Relaxed point defects in Sr3Ga3Ge2TaO14 (P321)

Each is one defect in a periodic cell, named by the atoms that it adds and removes. Nearby atoms may have rearranged, and its site needn't be the most stable one. Unless it was free, the lattice is the bulk crystal's, which may come from another functional.

Ge in place of one Sr atom (Ga9Ge7O42Sr8Ta3, charge +2), loosely relaxed in r2SCAN:
69
Lattice="8.3958 0 -5.1176 -4.1979 7.271 -5.1176 4.1979 7.271 5.1176" pbc="T T T"
Ga 2.219 7.289 -7.667
Ga 5.08 5.464 -7.556
Ga 5.081 9.213 -7.53
O 6.733 9.837 -6.88
O 4.71 3.858 -6.636
O 0.703 8.104 -6.639
O 3.096 6.221 -6.457
O 3.808 8.843 -6.28
O 5.674 6.602 -6.203
O -1.977 7.01 -5.765
Ge -0.286 7.208 -5.224
Sr 6.657 3.06 -5.086
Sr 2.559 4.108 -5.124
Ta 4.199 7.27 -5.063
Sr 7.767 7.2 -4.988
Ta -3.812 7.377 -4.956
Sr 6.559 11.501 -4.975
Sr 2.464 10.475 -4.838
O -0.172 8.916 -4.339
O 8.358 9.674 -4.076
O 8.338 12.964 -4.059
O 4.346 2.272 -4.047
O 2.751 8.117 -3.988
O 5.568 8.158 -4.011
O 7.247 0.89 -3.946
O 4.027 5.682 -3.887
O 0.51 6.366 -3.669
O 0.58 3.446 -3.635
O -2.702 7.946 -3.553
O 5.29 13.459 -3.578
O 8.786 3.369 -3.489
O 6.843 5.248 -3.475
O -1.853 4.76 -3.424
O 9.525 6.039 -3.33
O 2.606 12.687 -3.31
O 4.765 10.817 -3.154
Ge -0.207 4.852 -2.86
Ge 8.37 4.878 -2.628
Ga 1.925 7.254 -2.624
Ge -0.16 9.448 -2.616
Ge 4.215 12.425 -2.611
Ga 5.246 5.398 -2.525
Ga 5.255 9.107 -2.466
O 0.89 10.876 -2.381
Ge 4.209 2.363 -2.32
Ge 8.47 9.608 -2.342
O 2.544 2.54 -1.809
O 5.093 3.748 -1.631
O 0.766 8.31 -1.619
O 9.527 8.358 -1.58
O 6.87 9.331 -1.564
O 2.773 6.326 -1.31
O 5.593 6.718 -1.299
O -0.022 1.56 -1.152
O 3.947 8.889 -1.212
O -0.006 4.935 -1.137
O 8.39 4.821 -0.889
O 4.391 12.772 -0.879
Sr 2.14 4.229 -0.059
Ta 4.084 7.24 -0.112
Sr 2.172 10.255 -0.087
Sr 7.682 7.3 0.034
O 4.044 5.499 0.814
O 2.837 8.163 1.112
O 5.49 7.807 1.255
Ga 5.008 5.472 2.368
Ga 5.205 9.162 2.464
Ga 2.324 7.243 2.613
O 3.709 6.257 3.541

Ge in place of one Sr atom (Ga9Ge7O42Sr8Ta3, charge +3, atomic moments summing to 0.9 μB), loosely relaxed in r2SCAN:
69
Lattice="8.3958 0 -5.1176 -4.1979 7.271 -5.1176 4.1979 7.271 5.1176" pbc="T T T"
Ga 2.212 7.299 -7.656
Ga 5.042 5.445 -7.594
Ga 5.078 9.185 -7.542
O 6.717 9.818 -6.871
O 4.717 3.861 -6.633
O 0.724 8.126 -6.606
O 3.125 6.224 -6.474
O 5.67 6.706 -6.333
O 3.795 8.876 -6.281
O -1.979 7.116 -5.645
Ge -0.249 7.235 -5.18
Sr 6.675 3.054 -5.092
Sr 2.574 4.095 -5.108
Sr 7.76 7.204 -4.974
Ta -3.846 7.323 -5.003
Ta 4.127 7.325 -5.046
Sr 6.512 11.438 -4.952
Sr 2.456 10.52 -4.842
O -0.223 8.931 -4.308
O 8.354 9.655 -4.067
O 8.309 12.92 -4.116
O 4.41 2.253 -4.042
O 4.11 5.693 -3.954
O 2.691 8.106 -4.009
O 5.536 8.179 -4.03
O 7.348 0.887 -3.894
O 0.55 3.456 -3.641
O 0.518 6.379 -3.645
O 5.286 13.477 -3.562
O 8.825 3.336 -3.513
O 6.858 5.214 -3.488
O -1.871 4.768 -3.438
O -2.659 7.729 -3.385
O 9.527 6.019 -3.346
O 2.592 12.73 -3.273
O 4.741 10.838 -3.125
Ge -0.23 4.864 -2.859
Ge 8.386 4.843 -2.643
Ga 1.918 7.264 -2.58
Ge -0.166 9.448 -2.586
Ge 4.205 12.452 -2.587
Ga 5.265 5.396 -2.531
Ga 5.252 9.121 -2.461
O 0.889 10.87 -2.37
Ge 4.222 2.368 -2.322
Ge 8.471 9.607 -2.334
O 2.546 2.553 -1.856
O 5.075 3.765 -1.621
O 0.767 8.318 -1.589
O 9.538 8.358 -1.582
O 6.865 9.34 -1.56
O 2.817 6.287 -1.354
O 5.619 6.713 -1.305
O 3.898 8.849 -1.269
O 0.011 1.55 -1.138
O -0.032 4.941 -1.135
O 8.396 4.802 -0.904
O 4.367 12.812 -0.857
Sr 2.148 4.23 -0.095
Ta 4.113 7.242 -0.126
Sr 2.178 10.244 -0.078
Sr 7.698 7.303 0.027
O 4.037 5.506 0.811
O 2.849 8.149 1.1
O 5.501 7.857 1.2
Ga 4.985 5.434 2.356
Ga 5.199 9.175 2.444
Ga 2.301 7.233 2.582
O 3.718 6.282 3.543

Ge in place of one Sr atom (Ga9Ge7O42Sr8Ta3, charge +1, atomic moments summing to 0.8 μB), loosely relaxed in r2SCAN:
69
Lattice="8.3958 0 -5.1176 -4.1979 7.271 -5.1176 4.1979 7.271 5.1176" pbc="T T T"
Ta 4.305 7.394 -10.103
Ga 5.226 5.465 -7.644
Ga 2.096 7.225 -7.633
Ga 5.219 9.108 -7.589
O 4.826 3.885 -6.717
O 0.531 8.029 -6.745
O 6.786 9.579 -6.723
O 2.898 6.274 -6.3
O 5.638 6.667 -6.319
O 3.899 8.825 -6.335
Ge -0.655 6.796 -5.474
Sr 6.632 3.119 -5.064
Sr 2.5 4.107 -5.079
Ta 4.18 7.269 -5.088
Sr 7.777 7.26 -5.108
Sr 6.684 11.485 -5.087
Sr 2.401 10.41 -4.996
O 4.26 2.306 -4.104
O 8.424 9.668 -4.091
O 0.021 9.892 -4.144
O 5.635 7.991 -3.97
O 7.092 0.907 -3.897
O 4.056 5.653 -3.925
O -2.687 8.009 -3.88
O 2.896 8.2 -3.923
O 8.261 13.012 -3.929
O 0.487 3.397 -3.623
O -1.67 5.062 -3.566
O 0.873 6.175 -3.646
O 5.26 13.364 -3.591
O 8.919 3.347 -3.465
O 6.85 5.165 -3.502
O 9.466 6.081 -3.437
O 4.83 10.67 -3.356
O 2.558 12.432 -3.424
Ge -0.071 4.89 -2.81
Ge 4.184 12.208 -2.797
Ge 8.406 4.862 -2.677
Ga 5.259 5.39 -2.556
Ga 2.019 7.279 -2.606
Ga 5.27 9.044 -2.514
Ge 4.118 2.331 -2.372
Ge 8.466 9.632 -2.359
Ge -0.023 9.749 -2.428
O 2.48 2.53 -1.779
O 5.027 3.719 -1.714
O 0.923 8.438 -1.658
O 9.471 8.363 -1.587
O 6.865 9.397 -1.595
O 0.652 11.195 -1.585
O -0.117 1.605 -1.156
O 2.852 6.355 -1.235
O 5.63 6.598 -1.225
O 4.056 8.887 -1.162
O -0.03 4.892 -1.076
O 1.799 13.939 -1.051
O 4.171 12.449 -1.016
O 8.433 4.866 -0.941
Sr 2.349 4.189 0.049
Ta 4.172 7.235 -0.03
Sr 7.723 7.284 -0.004
Sr 2.345 10.279 0.018
O 4.078 5.667 1.131
O 5.625 7.917 1.212
O 2.927 8.203 1.194
Ga 5.15 9.153 2.481
Ga 2.231 7.234 2.582
Ga 5.123 5.56 2.67
O 3.378 6.302 3.727

Ge in place of one Ga atom (Ga8Ge7O42Sr9Ta3, charge +1), relaxed in r2SCAN:
69
Lattice="8.3958 0 -5.1176 -4.1979 7.271 -5.1176 4.1979 7.271 5.1176" pbc="T T T"
Ga 5.237 5.456 -7.709
Ga 2.111 7.266 -7.678
Ga 5.224 9.058 -7.677
O 4.819 3.899 -6.769
O 0.996 8.43 -6.738
O 6.812 9.424 -6.738
O 2.903 6.329 -6.305
O 5.658 6.573 -6.298
O 4.039 8.842 -6.276
Ta 4.235 7.226 -5.152
Sr -0.649 7.276 -5.154
Sr 6.596 3.084 -5.111
Sr 2.436 4.147 -5.139
Sr 7.765 7.267 -5.083
Sr 2.415 10.379 -5.125
Sr 6.593 11.434 -5.117
O 4.205 2.427 -4.128
O -0.004 9.684 -4.147
O 8.404 9.675 -4.149
O 7.115 0.935 -3.918
O 3.999 5.692 -3.903
O -2.745 7.887 -3.911
O 5.631 7.905 -3.923
O 2.866 8.178 -3.871
O 8.224 12.936 -3.946
O 0.647 3.393 -3.476
O 9.025 3.356 -3.478
O -1.565 5.094 -3.499
O 6.808 5.072 -3.501
O 9.392 6.112 -3.499
O 4.779 10.623 -3.497
O 2.592 12.343 -3.492
O 5.176 13.386 -3.492
O 0.992 6.17 -3.44
Ge 0 4.849 -2.693
Ge 8.401 4.848 -2.721
Ge 4.186 12.119 -2.718
Ga 5.247 5.475 -2.565
Ge 2.111 7.278 -2.556
Ga 5.231 9.073 -2.563
Ga 1.049 1.825 -2.529
Ge 4.208 2.43 -2.394
Ge -0.021 9.694 -2.42
Ge 8.401 9.678 -2.415
O 0.998 8.391 -1.673
O 2.618 2.208 -1.61
O 4.809 3.924 -1.622
O 9.378 8.408 -1.631
O 6.801 9.473 -1.644
O 0.614 11.159 -1.639
O -0.178 1.592 -1.19
O 11.316 6.313 -1.207
O 2.864 6.368 -1.247
O 5.636 6.632 -1.191
O 3.991 8.847 -1.22
O 1.449 13.909 -1.216
O 8.388 4.848 -0.988
O 0.009 4.863 -0.966
O 4.2 12.115 -0.983
Sr 2.409 4.181 -0.001
Ta 4.245 7.316 0.03
Sr 7.785 7.262 -0.007
Ta 12.584 7.265 -0.005
Sr 2.422 10.391 0.007
O 4.031 5.704 1.163
O 5.661 7.982 1.174
O 2.907 8.217 1.183
Ga 5.22 5.464 2.557
Ga 2.127 7.268 2.554

Ge in place of one Ga atom (Ga8Ge7O42Sr9Ta3, charge -1), loosely relaxed in r2SCAN:
69
Lattice="8.3958 0 -5.1176 -4.1979 7.271 -5.1176 4.1979 7.271 5.1176" pbc="T T T"
Ga 2.119 7.285 -7.741
Ga 5.303 9.077 -7.705
Ga 5.218 5.485 -7.643
O 0.963 8.442 -6.833
O 6.83 9.637 -6.796
O 4.753 3.928 -6.712
O 5.681 6.807 -6.468
O 2.953 6.295 -6.445
O 4.033 8.958 -6.419
Sr 2.353 10.456 -5.252
Sr 2.415 4.193 -5.156
Ta 4.114 7.367 -5.221
Sr 6.617 3.073 -5.114
Sr 7.753 7.24 -5.136
Ta -4.132 7.27 -5.119
Sr -0.537 7.315 -5.114
Sr 6.624 11.468 -5.098
O 2.717 8.272 -4.343
O 4.144 2.405 -4.194
O 0.022 9.725 -4.155
O 4.034 5.702 -4.089
O 8.397 9.666 -4.096
O 7.141 0.945 -3.952
O -2.666 8.003 -4.004
O 5.563 7.882 -3.913
O 8.255 12.968 -3.931
O 0.647 3.355 -3.5
O 8.986 3.393 -3.503
O 6.783 5.084 -3.5
O 2.661 12.291 -3.512
O 5.19 13.376 -3.536
O -1.626 4.959 -3.442
O 0.944 6.128 -3.443
O 9.317 6.206 -3.418
O 4.899 10.596 -3.421
Ge -0.009 4.824 -2.7
Ge 8.378 4.866 -2.717
Ga 5.175 5.545 -2.666
Ge 4.242 12.096 -2.723
Ge 4.144 2.436 -2.463
Ge 2.305 7.245 -2.54
Ga 10.522 7.283 -2.488
Ga 5.217 8.994 -2.488
Ga 1.138 12.758 -2.533
Ge 0.062 9.716 -2.417
Ge 8.398 9.681 -2.36
O 2.58 2.203 -1.651
O 4.729 3.956 -1.736
O 0.92 8.342 -1.679
O 9.417 8.459 -1.554
O 6.814 9.378 -1.592
O 0.771 11.143 -1.622
O -0.151 1.581 -1.176
O 11.348 6.318 -1.176
O 5.538 6.578 -1.184
O 4.057 8.813 -1.075
O 1.537 13.844 -1.116
O -0.058 4.793 -0.966
O 8.376 4.876 -0.981
O 4.236 12.137 -0.988
O 2.665 6.31 -0.723
Sr 7.705 7.252 -0.01
Sr 2.452 10.341 0.037
Sr 2.408 4.074 0.054
Ta 4.116 7.168 0.105
O 4.047 5.575 1.304
O 5.681 7.726 1.344
O 3.005 8.272 1.356
Ga 5.2 9.035 2.527

Ge in place of one Ta atom (Ga9Ge7O42Sr9Ta2, charge -1), relaxed in r2SCAN:
69
Lattice="8.3958 0 -5.1176 -4.1979 7.271 -5.1176 4.1979 7.271 5.1176" pbc="T T T"
Ga 5.257 5.566 -7.764
Ga 2.197 7.208 -7.769
Ga 5.147 9.041 -7.767
O 4.837 3.972 -6.804
O 1.023 8.366 -6.808
O 6.738 9.475 -6.807
O 2.904 6.329 -6.304
O 5.666 6.62 -6.303
O 4.032 8.866 -6.303
Sr 6.633 3.075 -5.136
Sr 2.409 4.181 -5.088
Sr -0.653 7.261 -5.138
Ta 4.2 7.271 -5.144
Sr 7.773 7.264 -5.091
Sr 2.422 10.372 -5.092
Sr 6.619 11.48 -5.137
O 4.202 2.433 -4.142
O 0.011 9.688 -4.141
O 8.387 9.696 -4.142
O 7.193 0.945 -3.95
O -2.779 7.848 -3.951
O 4.03 5.689 -3.919
O 5.657 7.914 -3.919
O 2.916 8.212 -3.918
O 8.184 13.034 -3.945
O 9.014 3.402 -3.508
O -1.561 5.038 -3.508
O 6.823 5.096 -3.504
O 1.001 6.091 -3.503
O 4.771 10.631 -3.505
O 5.148 13.375 -3.509
O 0.663 3.312 -3.409
O 9.4 6.187 -3.41
O 2.539 12.318 -3.409
Ge 0.024 4.819 -2.712
Ge 8.412 4.883 -2.711
Ge 4.163 12.116 -2.713
Ga 5.249 5.485 -2.564
Ga 2.128 7.256 -2.565
Ga 5.221 9.073 -2.567
Ge 4.243 2.395 -2.406
Ge -0.042 9.673 -2.405
Ge 8.4 9.747 -2.406
O 2.659 2.182 -1.603
O 4.862 3.892 -1.648
O 0.947 8.39 -1.647
O 9.375 8.48 -1.604
O 6.793 9.534 -1.649
O 0.564 11.151 -1.602
O -0.211 1.514 -1.176
O 2.922 6.318 -1.201
O 11.391 6.334 -1.173
O 5.665 6.637 -1.196
O 4.015 8.853 -1.199
O 1.417 13.969 -1.172
O 0.016 4.867 -0.976
O 8.374 4.854 -0.975
O 4.208 12.093 -0.977
Ge 0.002 0.003 0
Sr 2.431 4.171 -0.009
Ta 4.201 7.27 0.02
Sr 7.769 7.288 -0.006
Sr 2.401 10.354 -0.007
O 4.04 5.673 1.18
O 5.662 7.933 1.179
O 2.894 8.206 1.176
Ga 5.14 5.499 2.655
Ga 2.195 7.345 2.655
Ga 5.266 8.972 2.655

Ga in place of one Ge atom (Ga19Ge11O84Sr18Ta6, charge -1), relaxed in r2SCAN:
138
Lattice="8.3958 0 -10.2351 -4.1979 7.271 -10.2351 4.1979 7.271 10.2351" pbc="T T T"
Ga 5.237 5.467 -17.919
Ga 2.131 7.272 -17.912
O 4.03 8.826 -16.572
O 2.905 6.317 -16.547
O 5.659 6.594 -16.532
Ta 4.199 7.268 -15.364
O 4.018 5.684 -14.157
O 5.653 7.912 -14.163
O 2.908 8.219 -14.178
O 6.801 5.067 -13.749
O 0.976 6.132 -13.732
O 4.825 10.63 -13.707
Ga 5.238 5.473 -12.801
Ga 2.122 7.286 -12.804
Ga 5.231 9.057 -12.788
O 4.84 3.911 -11.859
O 0.97 8.428 -11.875
O 6.797 9.472 -11.859
O 2.894 6.336 -11.435
O 5.636 6.639 -11.44
O 4 8.863 -11.438
Sr 6.678 3.118 -10.2
Sr 2.42 4.18 -10.249
Sr 7.763 7.202 -10.2
Sr -0.626 7.272 -10.249
Ta 4.182 7.277 -10.236
Sr 2.402 10.374 -10.238
Sr 6.613 11.431 -10.237
O 4.206 2.438 -9.254
O -0.008 9.69 -9.254
O 8.408 9.684 -9.254
O 7.108 0.916 -9.061
O 5.641 7.932 -9.061
O 3.976 5.716 -9.031
O -2.734 7.853 -9.032
O 2.893 8.234 -9.05
O 8.22 12.927 -9.049
O 8.994 3.308 -8.685
O 6.769 5.101 -8.685
O -1.594 5.037 -8.614
O 0.968 6.136 -8.614
O 4.821 10.635 -8.606
O 5.178 13.398 -8.605
Ge 0.004 4.847 -7.845
Ga 8.399 4.847 -7.83
Ge 4.203 12.12 -7.834
Ga 9.422 1.819 -7.723
Ga 5.266 5.477 -7.722
Ga 2.124 7.275 -7.684
Ga 5.236 9.066 -7.677
Ge 4.209 2.441 -7.521
Ge -0.012 9.692 -7.52
Ge 8.409 9.679 -7.521
O 5.189 1.16 -6.755
O 9.405 8.416 -6.751
O -1.604 9.462 -6.75
O 6.81 9.472 -6.754
O 0.608 11.181 -6.754
O 2.615 2.214 -6.75
O 4.805 3.934 -6.749
O 0.981 8.424 -6.749
O 9.01 11.174 -6.75
O 2.888 6.346 -6.297
O 5.636 6.642 -6.336
O 4.024 8.871 -6.313
O 0.004 4.847 -6.112
O 4.203 12.119 -6.101
O 8.4 4.846 -6.036
Sr 6.666 3.138 -5.158
Sr 7.787 7.201 -5.158
Sr 2.424 4.184 -5.13
Sr -0.631 7.275 -5.131
Ta 4.202 7.275 -5.128
Sr 2.402 10.36 -5.121
Sr 6.626 11.439 -5.122
O 4.188 2.44 -4.132
O -0.004 9.674 -4.132
O 8.424 9.697 -4.134
O 4.031 5.695 -3.927
O 5.672 7.917 -3.942
O 2.92 8.225 -3.922
O 0.614 3.352 -3.512
O 6.799 5.05 -3.472
O 0.994 6.124 -3.512
O 9.377 6.132 -3.471
O 4.831 10.633 -3.496
O 2.603 12.316 -3.496
Ge 0.004 4.848 -2.755
Ge 8.399 4.847 -2.712
Ge 4.203 12.118 -2.731
Ga 1.042 1.794 -2.566
Ga 5.233 5.486 -2.553
Ga 2.13 7.273 -2.566
Ga 10.54 7.269 -2.553
Ga 5.258 9.065 -2.568
Ga 1.032 12.732 -2.568
Ge 4.187 2.442 -2.399
Ge -0.005 9.673 -2.398
Ge 8.427 9.695 -2.4
O 2.594 2.23 -1.622
O 4.81 3.922 -1.624
O 0.975 8.399 -1.622
O 9.396 8.417 -1.624
O 6.824 9.49 -1.64
O 0.617 11.164 -1.638
O -0.166 1.557 -1.205
O 2.938 6.345 -1.204
O 11.321 6.299 -1.202
O 5.682 6.648 -1.202
O 4.049 8.871 -1.2
O 1.468 13.875 -1.199
O 0.004 4.848 -1.026
O 8.4 4.847 -0.978
O 4.203 12.118 -0.998
Sr 2.363 4.221 0.036
Ta 4.219 7.285 -0.001
Sr 7.789 7.279 -0.002
Sr 2.418 10.358 -0.014
Ta 0.009 14.521 -0.001
O 4.055 5.693 1.175
O 5.691 7.923 1.185
O 2.969 8.243 1.203
O 6.806 5.054 1.629
O 1.04 6.131 1.55
O 4.835 10.638 1.621
Ga 2.116 7.245 2.513
Ga 5.239 5.476 2.558
Ga 5.246 9.069 2.551
O 2.941 6.343 3.899
O 5.677 6.624 3.923
O 4.059 8.87 3.937
Sr 2.351 4.2 5.078
Ta 4.207 7.269 5.107
Sr 7.778 7.285 5.113
Sr 2.418 10.354 5.103
O 4.028 5.676 6.294
O 5.67 7.905 6.313
O 2.922 8.206 6.307
